Relaxed point defects in OKRb (F-43m)

Each is one defect in a periodic cell, named by the atoms that it adds and removes. Nearby atoms may have rearranged, and its site needn't be the most stable one. Unless it was free, the lattice is the bulk crystal's, which may come from another functional.

One O vacancy (K16O15Rb16, charge +2), relaxed in r2SCAN:
47
Lattice="-6.5657 6.5657 -6.5657 6.5657 6.5657 -6.5657 -6.5657 -6.5657 -6.5657" pbc="T T T"
O -6.533 3.345 -16.475
K -8.255 1.653 -14.782
K -4.913 4.915 -14.821
Rb -4.935 8.19 -14.673
O -3.219 3.225 -13.101
O -6.56 6.565 -13.134
Rb -11.561 -1.567 -11.562
Rb -1.565 1.567 -11.565
Rb -4.937 4.943 -11.59
Rb -8.107 1.625 -11.507
K -4.874 1.654 -11.48
K -1.647 4.877 -11.48
Rb -1.625 8.107 -11.506
K -8.211 4.916 -11.442
K -11.221 1.908 -11.225
O -9.905 -0.029 -9.908
O -3.222 0.03 -9.911
O -0.025 3.223 -9.91
O -6.592 3.343 -9.79
O -3.34 6.595 -9.79
K -4.657 4.659 -8.475
K -1.645 1.652 -8.257
K -4.914 -1.689 -8.218
Rb -8.187 -1.54 -8.191
Rb -4.935 1.541 -8.192
K -8.211 1.69 -8.216
Rb -1.541 4.94 -8.191
K 1.69 4.915 -8.217
Rb 1.546 8.192 -8.192
Rb -1.624 -1.625 -8.106
O -3.342 -3.342 -6.595
O -6.561 0.001 -6.567
O 3.343 3.344 -6.598
O 0.002 6.567 -6.568
O -3.341 3.342 -6.538
Rb -1.623 1.625 -5.025
Rb -4.938 -1.541 -4.944
K -4.914 1.691 -4.914
K 1.651 1.654 -4.876
K -1.689 4.915 -4.914
Rb 1.543 4.942 -4.943
K 4.658 4.657 -4.658
O -3.222 -0.032 -3.226
O 0.033 3.224 -3.224
K -1.906 1.909 -1.911
Rb -1.566 -1.566 -1.566
Rb 1.571 1.57 -1.57

One Rb vacancy (K16O16Rb15, charge -1), relaxed in r2SCAN:
47
Lattice="-6.5657 6.5657 -6.5657 6.5657 6.5657 -6.5657 -6.5657 -6.5657 -6.5657" pbc="T T T"
K -4.927 4.922 -14.779
O -9.843 3.286 -13.126
O -3.281 3.273 -13.138
O -6.568 6.559 -13.125
K -1.638 11.484 -11.811
Rb -11.475 -1.624 -11.483
Rb -8.191 1.627 -11.505
K -4.906 1.618 -11.518
Rb -1.627 1.648 -11.481
K 1.661 1.668 -11.468
Rb -4.913 4.904 -11.506
K -1.641 4.916 -11.493
Rb 1.628 4.942 -11.501
Rb -1.66 8.19 -11.483
O -3.285 0.001 -9.86
O -6.493 3.213 -9.932
O 0.007 3.281 -9.85
O -3.297 6.562 -9.852
O -0.003 9.851 -9.867
O -9.849 0.015 -9.848
Rb -4.911 -4.91 -8.19
Rb -8.209 -1.638 -8.214
K -4.928 -1.637 -8.205
Rb -1.645 -1.64 -8.217
Rb -4.922 1.631 -8.227
K -1.652 1.643 -8.207
Rb 1.622 1.629 -8.19
K -8.21 1.957 -8.216
K -5.234 4.927 -8.211
Rb -1.642 4.926 -8.213
K 1.952 4.927 -8.21
K -1.643 8.209 -8.215
Rb 1.628 8.218 -8.23
O -6.569 0.006 -6.57
O -3.29 3.286 -6.574
O 0.009 6.562 -6.573
O -6.491 -6.49 -6.495
O 3.207 3.206 -6.498
K -4.949 1.666 -4.953
K 1.617 1.621 -4.903
Rb -1.662 1.652 -4.94
K -1.638 4.922 -4.928
Rb 1.631 4.906 -4.912
K -1.643 -1.64 -4.638
O -3.359 0.078 -3.364
O -0.003 3.27 -3.283
K -1.643 1.343 -1.645

One interstitial O atom (K16O17Rb16, charge -2), loosely relaxed in r2SCAN:
49
Lattice="-6.5657 6.5657 -6.5657 6.5657 6.5657 -6.5657 -6.5657 -6.5657 -6.5657" pbc="T T T"
Rb -4.97 4.965 -18.068
K -4.901 4.897 -14.798
Rb -8.162 4.933 -14.731
Rb -4.935 8.159 -14.731
O -3.284 3.282 -13.381
O -0.018 0.014 -13.113
O -9.846 3.279 -13.138
O -6.548 6.543 -13.121
O -3.281 9.845 -13.135
Rb -8.195 1.591 -11.538
K -11.464 1.663 -11.469
Rb -1.68 1.677 -11.457
Rb -4.884 4.888 -11.451
Rb -1.595 8.191 -11.541
K -1.666 11.463 -11.469
K -4.787 1.777 -11.358
K -1.776 4.786 -11.364
O -3.282 -0.245 -9.851
O -9.847 -0.005 -9.853
O -6.809 3.282 -9.854
O -3.282 3.283 -9.852
O 0.243 3.282 -9.854
O -3.284 6.812 -9.854
O 0 9.844 -9.851
K -1.776 1.773 -8.345
K -4.793 4.786 -8.344
Rb -1.683 4.883 -8.25
Rb -4.974 -4.94 -8.163
K -4.901 -1.666 -8.237
Rb -8.159 -1.599 -8.201
K -8.229 1.664 -8.236
Rb -4.884 1.679 -8.249
K 1.663 4.897 -8.235
Rb 4.934 4.968 -8.163
K -1.668 8.227 -8.234
Rb 1.596 8.156 -8.198
O -6.546 0.017 -6.59
O -0.019 6.545 -6.589
O -3.284 3.28 -6.324
Rb -4.936 -1.599 -4.979
Rb 1.595 4.936 -4.977
K -1.667 -1.667 -4.903
Rb -1.596 1.591 -4.941
K -4.9 1.664 -4.903
K 1.662 1.666 -4.904
K -1.665 4.896 -4.906
O -3.284 -0.004 -3.288
O 0.002 3.279 -3.288
K -1.667 1.662 -1.669

One interstitial O atom (K16O17Rb16, charge -1, atomic moments summing to 0.8 μB), relaxed in r2SCAN:
49
Lattice="-6.5657 6.5657 -6.5657 6.5657 6.5657 -6.5657 -6.5657 -6.5657 -6.5657" pbc="T T T"
Rb -4.965 4.959 -18.084
K -1.669 1.666 -14.79
K -4.906 4.9 -14.801
Rb -8.173 4.93 -14.741
Rb -4.926 8.168 -14.739
O -3.285 3.28 -13.265
O -0.026 0.022 -13.109
O -9.846 3.277 -13.144
O -6.562 6.56 -13.129
O -3.28 9.846 -13.129
Rb -8.204 1.605 -11.526
K -11.46 1.667 -11.469
Rb -1.654 1.657 -11.455
Rb -4.911 4.915 -11.485
Rb -1.609 8.196 -11.525
K -1.669 11.46 -11.469
K -4.86 1.729 -11.385
K -1.724 4.854 -11.392
O -3.286 -0.186 -9.855
O -9.848 -0.017 -9.856
O -3.263 3.266 -9.862
O 0.2 3.283 -9.853
O 0.007 9.845 -9.855
O -6.746 3.286 -9.847
O -3.29 6.733 -9.846
K -1.717 1.716 -8.303
K -4.835 4.822 -8.334
Rb -4.966 -4.942 -8.169
K -4.905 -1.68 -8.233
Rb -8.172 -1.611 -8.194
Rb -4.906 1.629 -8.24
K -8.229 1.667 -8.23
Rb -1.63 4.905 -8.246
K 1.679 4.899 -8.232
Rb 4.932 4.961 -8.167
K -1.669 8.227 -8.229
Rb 1.605 8.169 -8.192
O -6.56 0.005 -6.576
O -0.012 6.556 -6.578
O -3.29 3.288 -6.454
Rb -4.927 -1.607 -4.967
Rb 1.603 4.933 -4.965
K -1.667 -1.665 -4.904
Rb -1.612 1.609 -4.947
K -4.906 1.667 -4.913
K 1.659 1.668 -4.903
K -1.669 4.901 -4.916
O -3.278 0.011 -3.287
O -0.006 3.276 -3.289

O in place of one Rb atom (K16O17Rb15, charge -1), loosely relaxed in r2SCAN:
48
Lattice="-6.5657 6.5657 -6.5657 6.5657 6.5657 -6.5657 -6.5657 -6.5657 -6.5657" pbc="T T T"
Rb -5.031 4.903 -18.003
K -1.889 9.113 -14.987
Rb -8.152 4.86 -14.884
K -4.854 4.703 -14.765
Rb -11.375 1.672 -14.728
Rb -1.587 5.039 -14.712
Rb -4.948 7.984 -14.731
O -3.219 3.205 -13.154
O -12.981 0.098 -13.076
O -9.785 3.301 -13.054
O -6.564 6.466 -13.114
O 0.153 6.431 -12.921
Rb -8.147 1.62 -11.49
K -4.869 1.6 -11.491
Rb -1.583 1.647 -11.471
Rb -4.809 4.88 -11.525
Rb -1.591 8.21 -11.5
K -8.289 -1.618 -11.433
K -11.437 1.638 -11.447
K -1.535 4.895 -11.433
K -4.894 8.116 -11.395
Rb -4.956 -1.679 -11.268
K -8.081 4.961 -11.263
Rb 1.784 4.876 -11.222
O -6.41 3.233 -9.953
O -9.86 -0.019 -9.886
O -3.241 6.566 -9.852
O -3.285 0.031 -9.837
O -6.565 -3.305 -9.747
O -0.029 3.205 -9.747
O 0.148 9.641 -9.724
O 3.505 5.777 -9.066
Rb -5.034 1.582 -8.193
K -1.722 1.582 -8.232
Rb -1.775 4.891 -8.178
K -5.187 4.953 -8.237
Rb 1.782 7.937 -8.165
K -1.536 8.152 -8.18
K -4.852 -1.653 -7.989
K 1.47 4.621 -7.9
O -3.376 3.283 -6.572
O -0.034 6.464 -6.492
O 3.092 3.128 -6.402
K 4.685 5.129 -5.758
Rb -1.486 1.799 -5.082
K -4.908 1.675 -4.963
O -3.098 0.281 -3.571
K -1.519 1.401 -1.675

O in place of one Rb atom (K16O17Rb15, charge -3), loosely relaxed in r2SCAN:
48
Lattice="-6.5657 6.5657 -6.5657 6.5657 6.5657 -6.5657 -6.5657 -6.5657 -6.5657" pbc="T T T"
Rb -4.924 4.959 -18.046
O -6.574 3.279 -16.384
O -3.298 6.53 -16.417
K -4.946 4.927 -14.772
Rb -1.656 4.925 -14.773
K -1.65 8.89 -14.776
O -3.296 3.313 -13.135
O -0.009 6.531 -13.129
O 0.27 0.281 -12.855
K -4.811 1.519 -11.614
K 1.501 8.329 -11.614
Rb -8.184 1.625 -11.503
Rb -1.619 1.656 -11.472
Rb -4.917 4.888 -11.504
K -1.657 4.926 -11.489
Rb 1.617 4.956 -11.502
Rb -1.686 8.192 -11.478
K 1.755 1.766 -11.366
O -6.296 3.007 -10.13
O 2.992 6.85 -10.131
O -6.577 -3.255 -9.851
O -0.042 3.282 -9.851
O -3.266 6.574 -9.855
O -3.296 -0.002 -9.819
Rb -4.919 -4.912 -8.17
K -4.947 -1.641 -8.208
Rb -1.656 -1.643 -8.209
Rb -4.922 1.629 -8.243
K -1.656 1.642 -8.206
Rb 1.617 1.627 -8.174
K -5.612 4.921 -8.207
Rb -1.662 4.922 -8.208
K 2.305 4.925 -8.209
O 4.912 4.931 -8.213
K 4.912 7.533 -8.204
K -1.656 8.205 -8.208
Rb 1.612 8.222 -8.24
O -3.296 -3.283 -6.6
O -0.013 0 -6.596
O -3.261 3.274 -6.556
O -0.042 6.566 -6.568
O 2.991 3.003 -6.283
K 4.915 4.928 -5.605
Rb -1.686 1.656 -4.94
K -1.654 4.925 -4.925
Rb 1.612 4.892 -4.909
K 1.502 1.52 -4.804
K -1.654 -1.645 -4.249

O in place of one Rb atom (K16O17Rb15, charge -2, atomic moments summing to 0.9 μB), relaxed in r2SCAN:
48
Lattice="-6.5657 6.5657 -6.5657 6.5657 6.5657 -6.5657 -6.5657 -6.5657 -6.5657" pbc="T T T"
K -4.839 8.231 -17.957
O -3.326 6.517 -16.446
K -1.858 9.124 -14.978
Rb -8.17 4.878 -14.877
K -4.88 4.85 -14.788
Rb -4.883 1.591 -14.701
Rb -11.403 1.666 -14.71
Rb -1.605 5.028 -14.727
Rb -4.971 8.106 -14.716
O -9.775 3.273 -13.123
O -3.212 3.273 -13.124
O -6.566 6.481 -13.116
O 0.099 6.484 -13.023
O 0.183 0.219 -12.932
Rb -8.155 1.542 -11.526
K -4.838 1.543 -11.515
Rb -4.837 4.86 -11.516
Rb -1.617 8.244 -11.528
K 1.615 8.225 -11.508
Rb 1.596 11.456 -11.521
Rb -4.973 -1.699 -11.39
Rb -1.59 1.68 -11.39
K -1.576 4.945 -11.436
Rb 1.684 4.851 -11.44
K -4.958 8.106 -11.389
K -8.186 4.889 -11.189
O -6.381 3.084 -10.067
O 3.098 6.735 -10.018
O -3.233 6.605 -9.89
O -6.566 -3.3 -9.767
O -3.326 0.027 -9.803
O 0.005 3.277 -9.756
O 0.097 9.739 -9.767
O 4.562 5.278 -8.561
K -5.87 5.112 -8.394
Rb -4.969 1.671 -8.177
Rb -1.764 4.882 -8.166
K 1.94 4.896 -8.179
K 4.944 7.906 -8.173
K -1.577 8.151 -8.227
K -4.88 -1.627 -8.131
K -1.676 1.581 -8.131
O 0.004 6.472 -6.56
O -3.205 3.171 -6.456
O 3.046 3.088 -6.37
K 4.706 5.132 -5.839
Rb -1.586 1.581 -4.866
K -1.679 4.847 -4.866

O in place of one K atom (K15O17Rb16, charge -1), loosely relaxed in r2SCAN:
48
Lattice="-6.5657 6.5657 -6.5657 6.5657 6.5657 -6.5657 -6.5657 -6.5657 -6.5657" pbc="T T T"
Rb -4.906 8.222 -15.061
Rb -4.901 1.668 -14.76
K -8.119 1.802 -14.765
K -4.767 4.937 -14.678
K -1.558 8.043 -14.684
Rb -11.406 1.711 -14.6
Rb -1.441 4.761 -14.553
O -9.598 3.532 -13.339
O -3.277 3.257 -13.071
O -6.579 0.092 -13.021
O 0.092 6.546 -13.023
O 0.368 0.413 -12.62
K -8.127 5.001 -11.666
Rb -4.855 -1.636 -11.459
Rb -8.496 1.656 -11.471
K -4.971 1.653 -11.476
Rb 1.661 4.631 -11.467
Rb -4.894 4.94 -11.454
K 1.651 8.166 -11.476
Rb -1.631 8.283 -11.463
Rb -11.337 -1.531 -11.371
K -8.076 -1.631 -11.312
Rb -1.56 1.816 -11.334
K -1.626 5.062 -11.309
O -3.26 0.068 -9.878
O -6.558 3.221 -9.905
O 3.224 6.567 -9.899
O 0.079 9.88 -9.88
O -6.482 -3.316 -9.81
O -3.308 6.649 -9.818
O -9.575 -0.207 -9.58
O -0.201 3.559 -9.575
Rb -8.491 4.632 -8.513
Rb -1.44 -1.438 -8.373
K -4.765 -1.564 -8.2
Rb -4.894 1.656 -8.19
K -4.982 4.891 -8.215
K 4.921 8.13 -8.178
K -1.625 1.802 -8.098
K 1.48 5.008 -8.118
Rb -1.803 5.13 -7.986
O -6.955 6.144 -7.05
O 0.095 0.097 -6.578
O 3.233 3.235 -6.578
O -3.301 3.285 -6.495
K 5 5.006 -5.029
Rb -1.625 1.663 -4.871
K 1.656 1.656 -4.942

O in place of one K atom (K15O17Rb16, charge -3), loosely relaxed in r2SCAN:
48
Lattice="-6.5657 6.5657 -6.5657 6.5657 6.5657 -6.5657 -6.5657 -6.5657 -6.5657" pbc="T T T"
Rb -4.926 8.201 -15.295
Rb -7.895 5.234 -15.093
Rb -1.973 11.156 -15.101
K -8.163 1.851 -14.827
K -4.713 4.87 -14.727
Rb -1.327 4.595 -14.455
O -9.447 3.683 -13.532
O -6.578 0.073 -13.056
O -3.298 3.203 -13.061
O 0.075 6.549 -13.054
O -6.492 6.637 -13.143
K -8.153 4.974 -11.707
Rb -11.501 -1.156 -11.501
O -11.504 1.622 -11.503
Rb -8.735 1.631 -11.493
K -4.942 1.637 -11.49
Rb -1.147 1.629 -11.502
Rb 1.634 4.392 -11.493
Rb -4.929 4.92 -11.493
Rb -1.648 8.197 -11.494
K 1.634 8.185 -11.49
K -8.162 -1.7 -11.278
K -1.698 4.969 -11.277
O -3.292 0.067 -9.925
O -6.567 3.202 -9.928
O -3.365 6.637 -9.852
O 3.199 6.559 -9.93
O 0.066 9.836 -9.929
O -9.441 -0.408 -9.442
O -0.406 3.686 -9.444
K -4.713 -1.596 -8.259
K -5.148 4.861 -8.267
K 4.857 7.98 -8.268
K -8.149 1.42 -8.153
Rb -4.929 1.633 -8.208
K -1.695 1.851 -8.16
K 1.423 4.976 -8.152
Rb 1.632 8.201 -8.208
Rb -1.966 5.235 -7.89
Rb -4.939 -4.937 -7.713
O 6.143 6.143 -6.983
O 3.198 3.198 -6.564
O -3.364 3.269 -6.492
K 4.858 4.859 -5.145
Rb -1.647 1.631 -4.928
K 1.634 1.637 -4.94
Rb 1.631 4.919 -4.924
O 0.068 3.198 -3.29

O in place of one K atom (K15O17Rb16, charge -2, atomic moments summing to 0.8 μB), relaxed in r2SCAN:
48
Lattice="-6.5657 6.5657 -6.5657 6.5657 6.5657 -6.5657 -6.5657 -6.5657 -6.5657" pbc="T T T"
Rb -4.957 5.256 -18.085
O -3 6.263 -16.125
K -8.175 1.845 -14.836
K -1.622 8.036 -14.75
K -4.776 4.885 -14.749
Rb -1.433 4.696 -14.558
Rb -11.473 1.609 -14.277
O -6.579 0.06 -13.065
O -3.256 3.218 -13.082
O 0.047 6.522 -13.081
O -6.502 6.627 -13.143
O -3.361 9.766 -13.143
K -4.88 1.646 -11.509
Rb -1.147 1.611 -11.471
Rb -8.541 1.658 -11.521
Rb 1.658 4.421 -11.47
Rb -4.929 4.921 -11.495
Rb -1.658 8.193 -11.497
K 1.619 8.156 -11.506
K -8.19 -1.682 -11.334
O -11.309 1.464 -11.318
K -1.698 4.963 -11.317
O -3.257 0.088 -9.949
O -6.575 3.202 -9.922
O 3.179 6.524 -9.95
O 0.065 9.846 -9.926
O -3.386 6.654 -9.821
O -0.363 3.632 -9.522
Rb -1.401 -1.375 -8.486
Rb 1.609 1.658 -8.547
Rb 4.643 4.664 -8.487
K -4.759 -1.606 -8.258
K -5.139 4.875 -8.267
K 4.868 8.019 -8.258
Rb -4.932 1.626 -8.218
K -1.705 1.844 -8.169
K 1.427 4.97 -8.17
Rb 1.636 8.196 -8.217
Rb -1.923 5.192 -7.961
O -2.961 -2.934 -6.925
O 6.202 6.225 -6.926
O -3.362 3.282 -6.496
K -1.608 -1.594 -5.138
K 4.859 4.876 -5.137
Rb -1.658 1.631 -4.923
K 1.617 1.645 -4.881
Rb 1.632 4.921 -4.923
O 0.045 3.218 -3.252

Rb in place of one O atom (K16O15Rb17, charge +1), loosely relaxed in r2SCAN:
48
Lattice="-6.5657 6.5657 -6.5657 6.5657 6.5657 -6.5657 -6.5657 -6.5657 -6.5657" pbc="T T T"
O -6.606 3.349 -16.477
K -8.217 1.785 -14.891
K -4.956 4.939 -14.828
Rb -11.406 1.645 -14.742
Rb -4.748 8.182 -14.656
Rb -1.661 4.912 -14.615
O -3.305 3.111 -13.174
O -9.753 3.324 -13.146
O -6.475 6.562 -13.119
Rb -8.147 1.504 -11.625
K -8.006 4.801 -11.58
Rb -4.751 4.907 -11.58
Rb -1.674 8.219 -11.631
Rb -11.406 -1.61 -11.482
K -5.014 1.719 -11.414
K -4.972 8.125 -11.383
K -8.212 -1.759 -11.349
K 1.83 1.862 -11.269
K -1.427 5.037 -11.347
K -1.656 11.32 -11.326
Rb -1.615 1.887 -11.245
O -3.303 -0.039 -10.023
O -6.471 3.211 -9.92
O -3.19 6.582 -9.867
O -6.608 -3.348 -9.781
O -9.752 -0.015 -9.809
O 0.08 3.362 -9.771
O 3.299 6.569 -9.708
Rb -8.129 4.71 -8.426
K -4.717 4.739 -8.394
Rb 1.495 8.328 -8.396
K -8.005 1.553 -8.329
K 1.599 4.817 -8.313
K -4.954 -1.698 -8.194
Rb -1.663 -1.483 -8.224
Rb -4.749 1.547 -8.226
K -1.425 1.785 -8.095
Rb -1.571 5.072 -8.06
O -6.475 0.013 -6.569
O 3.302 3.424 -6.564
O 0.248 6.559 -6.574
Rb 3.284 6.562 -6.567
O -3.19 3.264 -6.55
K -4.972 1.748 -5.009
Rb -4.749 -1.524 -4.948
Rb -1.672 1.498 -4.912
Rb 1.498 4.736 -4.8
K -1.659 1.806 -1.812

Rb in place of one O atom (K16O15Rb17, charge +2, atomic moments summing to 0.5 μB), loosely relaxed in r2SCAN:
48
Lattice="-6.5657 6.5657 -6.5657 6.5657 6.5657 -6.5657 -6.5657 -6.5657 -6.5657" pbc="T T T"
O -6.589 3.378 -16.508
K -8.221 1.779 -14.896
K -4.957 4.96 -14.849
Rb -11.438 1.594 -14.703
Rb -1.669 4.929 -14.629
Rb -4.755 8.189 -14.646
O -3.266 3.11 -13.151
O -9.786 3.28 -13.149
O -6.486 6.563 -13.121
Rb -8.127 1.505 -11.624
K -8.025 4.804 -11.563
Rb -4.754 4.914 -11.603
Rb -1.679 8.205 -11.622
Rb -11.436 -1.573 -11.537
K -8.218 -1.764 -11.354
K -4.992 1.741 -11.391
K -1.447 5.016 -11.355
K -4.969 8.127 -11.384
Rb -1.557 1.843 -11.292
K 1.857 1.867 -11.266
K -1.686 11.322 -11.321
O -3.262 -0.018 -10.023
O -9.786 -0.017 -9.851
O -6.465 3.233 -9.9
O 0.087 3.338 -9.795
O -3.221 6.584 -9.836
O 3.333 6.555 -9.687
K -8.255 -4.752 -8.375
Rb -8.072 4.747 -8.385
K -4.689 4.718 -8.413
Rb 1.5 8.349 -8.396
K -8.023 1.572 -8.327
K 1.602 4.804 -8.326
K -4.957 -1.719 -8.17
Rb -1.669 -1.498 -8.202
Rb -4.755 1.528 -8.218
K -1.446 1.778 -8.116
Rb -1.545 5.066 -8.065
O -6.486 0.011 -6.569
O 3.335 3.444 -6.578
O 0.273 6.562 -6.566
Rb 3.219 6.566 -6.566
O -3.22 3.295 -6.548
K -4.97 1.749 -5.006
Rb -4.754 -1.514 -4.942
Rb -1.68 1.508 -4.925
Rb 1.505 4.736 -4.782
O -0.023 3.189 -3.189

K in place of one O atom (K17O15Rb16, charge +1), loosely relaxed in r2SCAN:
48
Lattice="-6.5657 6.5657 -6.5657 6.5657 6.5657 -6.5657 -6.5657 -6.5657 -6.5657" pbc="T T T"
O -6.621 3.366 -16.489
K -8.219 1.804 -14.917
K -4.98 4.94 -14.841
Rb -11.408 1.635 -14.726
Rb -1.685 4.894 -14.59
Rb -4.732 8.188 -14.642
O -3.322 3.069 -13.174
O -9.749 3.326 -13.151
O -6.474 6.561 -13.118
Rb -1.694 8.238 -11.657
Rb -8.148 1.481 -11.65
K -7.985 4.779 -11.584
Rb -4.73 4.9 -11.593
Rb -11.41 -1.596 -11.494
K -5.001 1.709 -11.427
K -4.991 8.126 -11.367
K -1.668 11.36 -11.37
K -8.218 -1.786 -11.33
Rb -1.626 1.858 -11.278
K 1.832 1.877 -11.258
K -1.407 5.035 -11.326
O -3.319 -0.042 -10.067
O -6.47 3.21 -9.923
O -3.191 6.589 -9.873
O -6.621 -3.36 -9.765
O -9.75 -0.018 -9.806
O 0.079 3.363 -9.769
O 3.286 6.566 -9.659
K -7.984 1.549 -8.352
Rb -8.145 4.733 -8.4
K -4.726 4.729 -8.4
Rb 1.506 8.322 -8.389
K 1.601 4.827 -8.305
K -4.98 -1.712 -8.188
Rb -1.687 -1.457 -8.236
Rb -4.731 1.536 -8.231
K -1.406 1.81 -8.093
Rb -1.579 5.093 -8.041
O -6.476 0.014 -6.57
O 3.284 3.472 -6.564
O 0.292 6.556 -6.576
K 3.176 6.565 -6.568
O -3.19 3.26 -6.544
K -4.991 1.768 -5.009
Rb -4.732 -1.51 -4.944
Rb -1.696 1.473 -4.892
Rb 1.501 4.743 -4.807
K -1.671 1.762 -1.767

K in place of one O atom (K17O15Rb16, charge +3), relaxed in r2SCAN:
48
Lattice="-6.5657 6.5657 -6.5657 6.5657 6.5657 -6.5657 -6.5657 -6.5657 -6.5657" pbc="T T T"
K -6.509 6.619 -19.625
Rb -8.197 4.927 -14.691
K -4.949 4.949 -14.723
Rb -4.93 8.193 -14.688
O -3.262 3.263 -13.168
O -6.566 6.562 -13.139
O -3.255 9.871 -13.13
Rb -4.939 4.929 -11.59
Rb -8.111 1.625 -11.515
K -4.983 1.617 -11.532
K -1.624 4.979 -11.54
Rb 1.627 5.02 -11.501
Rb -1.639 8.109 -11.51
Rb -1.891 1.876 -11.259
K -1.988 11.137 -11.156
K -11.118 2.007 -11.134
O -9.87 0.016 -9.889
O -3.259 -0.029 -9.883
O 0.021 3.249 -9.888
O -0.023 9.859 -9.882
O -6.549 3.296 -9.838
O -3.302 6.537 -9.843
K -4.582 4.578 -8.561
Rb -4.697 8.429 -8.458
Rb -8.396 4.734 -8.418
K -4.944 -1.594 -8.182
Rb -8.196 -1.545 -8.221
Rb -4.927 1.536 -8.216
K -8.181 1.597 -8.195
K -1.61 1.612 -8.155
Rb -1.54 4.928 -8.217
K 1.6 4.94 -8.186
K -1.591 8.176 -8.192
Rb 1.549 8.192 -8.214
O -3.31 -3.311 -6.559
O -6.566 -0.002 -6.58
O -3.304 3.298 -6.603
O 0.006 6.562 -6.579
K -1.623 -1.621 -4.984
K -4.95 1.57 -4.966
Rb -1.637 1.626 -5.023
K 1.611 1.615 -4.997
K -1.583 4.942 -4.976
Rb 1.547 4.927 -4.937
Rb -4.683 4.676 -4.694
O -3.261 0.013 -3.269
O -0.024 3.257 -3.272
K -1.984 1.98 -1.992

K in place of one O atom (K17O15Rb16, charge +2, atomic moments summing to 0.5 μB), loosely relaxed in r2SCAN:
48
Lattice="-6.5657 6.5657 -6.5657 6.5657 6.5657 -6.5657 -6.5657 -6.5657 -6.5657" pbc="T T T"
K -8.248 4.802 -17.93
K -8.217 1.8 -14.918
K -4.991 4.959 -14.865
Rb -11.438 1.585 -14.693
Rb -1.695 4.911 -14.612
Rb -4.739 8.196 -14.634
O -3.28 3.063 -13.152
O -9.788 3.285 -13.153
O -6.489 6.563 -13.12
Rb -8.122 1.488 -11.642
K -8.006 4.78 -11.565
Rb -4.74 4.907 -11.612
Rb -1.704 8.22 -11.641
Rb -11.438 -1.56 -11.544
K -4.98 1.734 -11.4
K -4.998 8.127 -11.366
K -8.218 -1.786 -11.334
Rb -1.569 1.803 -11.328
K 1.858 1.878 -11.254
K -1.431 5.02 -11.337
O -3.279 -0.019 -10.07
O -0.039 9.955 -9.955
O -6.469 3.236 -9.896
O -9.788 -0.022 -9.847
O 0.081 3.337 -9.797
O -3.223 6.589 -9.837
O 3.322 6.554 -9.64
K -8.006 1.567 -8.352
K -4.694 4.709 -8.423
Rb -8.086 4.78 -8.352
Rb 1.51 8.345 -8.392
K -8.248 -4.8 -8.328
K 1.611 4.815 -8.315
K -4.99 -1.735 -8.172
Rb -1.695 -1.479 -8.22
Rb -4.74 1.518 -8.228
K -1.429 1.797 -8.111
Rb -1.545 5.084 -8.046
O -6.488 0.012 -6.57
O 3.322 3.489 -6.577
O 0.313 6.564 -6.569
K 3.13 6.563 -6.566
O -3.224 3.293 -6.543
K -4.998 1.768 -5.007
Rb -4.737 -1.499 -4.935
Rb -1.704 1.488 -4.909
Rb 1.512 4.742 -4.786
O -0.04 3.176 -3.176

One K vacancy (K35O36Rb36, charge -1), relaxed in r2SCAN:
107
Lattice="0 -6.5657 13.1314 13.1314 0 6.5657 -6.5657 13.1314 0" pbc="T T T"
Rb -4.926 11.781 1.647
K -1.66 4.942 1.725
Rb -1.651 8.194 1.65
O -3.339 6.631 3.316
O 0.022 9.776 3.293
O 3.452 -0.17 3.452
O -0.17 3.452 3.459
Rb 1.648 1.642 4.633
K 4.954 1.562 4.926
Rb 8.219 1.632 4.914
K 1.57 4.923 4.945
Rb 4.897 4.863 4.869
Rb 1.635 8.148 4.913
K 4.914 8.127 4.892
K 1.646 11.461 4.911
K 1.72 -1.644 4.954
K -1.644 1.714 4.952
Rb -1.747 5.004 5.038
Rb -4.948 8.245 4.99
K -1.656 8.201 4.953
Rb -1.552 11.399 5.015
O 0.035 0.027 6.539
O 3.267 3.263 6.513
O 6.543 6.543 6.531
O 3.256 9.781 6.54
O 6.637 -0.01 6.587
O 9.887 3.267 6.582
O -0.027 6.591 6.633
O -3.274 9.826 6.637
K 1.67 1.643 8.071
K 4.925 11.469 8.136
Rb 1.65 -1.632 8.219
K 4.952 -1.629 8.212
Rb 8.266 -1.63 8.201
Rb -1.63 1.645 8.214
Rb 11.79 1.646 8.206
Rb 4.99 1.665 8.169
K 8.358 1.66 8.199
Rb 1.624 4.912 8.202
K 4.913 4.932 8.157
Rb 8.216 4.972 8.203
K 1.635 8.213 8.201
Rb 4.935 8.212 8.19
K 8.205 8.344 8.236
K -1.674 4.934 8.288
Rb -1.653 8.213 8.265
K -4.943 8.215 8.358
O 9.924 0.042 9.831
O 3.315 0.056 9.783
O 6.568 3.333 9.841
O 3.266 6.581 9.832
O 0.067 9.875 9.822
O 6.584 9.9 9.832
O 0.017 -3.299 9.886
O -0.034 3.305 9.872
O -3.324 6.585 9.924
Rb 5.037 -1.536 11.409
Rb 1.638 1.632 11.443
Rb -1.605 -1.678 11.527
K 1.724 -1.623 11.472
K 8.286 -1.609 11.48
Rb 11.55 -1.587 11.463
K -1.644 1.635 11.507
K 4.935 1.698 11.454
Rb 8.237 1.683 11.467
K -4.998 4.897 11.487
K 1.591 4.934 11.481
Rb 4.885 4.962 11.451
K 8.15 4.96 11.501
Rb 1.637 8.224 11.501
K -1.621 8.279 11.491
K 4.916 8.256 11.48
Rb -1.697 4.952 11.551
Rb 1.638 -4.923 11.791
O 3.458 -3.112 12.962
O 9.872 -3.249 13.108
O 0.016 -0.038 13.149
O 6.636 0.048 13.112
O 3.276 3.281 13.081
O 6.514 6.573 13.133
O -3.31 3.31 13.165
O 9.799 3.302 13.203
O -0.052 6.582 13.151
K 4.952 -1.639 14.699
Rb 4.9 1.611 14.731
Rb 1.603 4.858 14.749
K 4.888 4.913 14.716
K 8.071 -4.954 14.771
Rb 4.633 -4.931 14.772
Rb 1.64 -1.942 14.769
Rb 8.214 -1.653 14.769
K 11.507 -1.64 14.78
K 1.633 1.49 14.755
K 8.207 1.641 14.773
Rb 8.165 4.948 14.802
Rb 4.877 8.211 14.781
K -1.64 4.893 14.852
O 6.538 -3.318 16.386
O 3.264 -0.076 16.372
O 9.868 -0.021 16.434
O 6.546 3.211 16.365
O 3.217 6.534 16.358
K 11.472 -5.007 18.037
Rb 4.843 4.811 17.951
K 8.214 -1.659 18.054
Rb 8.203 1.634 18.066
O 6.396 6.39 19.526
